Relaxed surfaces of Ru2Pt (R-3m)

Miller indices refer to the conventional cell with roughly a = 2.7 Å, c = 39.5 Å. A slab's termination, or an adsorbate's site, needn't be the most stable one. Unless it was free, the lattice is the bulk crystal's, which may come from another functional.

A (0001) slab (2 Pt and 4 Ru atoms), relaxed in r2SCAN:
6
Lattice="2.7258 0 0 -1.3629 2.3606 0 0 0 25.1816" pbc="T T F"
Pt 0 0 7.202
Ru 1.363 0.787 9.46
Ru 0 0 11.525
Ru 1.363 0.787 13.657
Ru 0 0 15.722
Pt 1.363 0.787 17.979
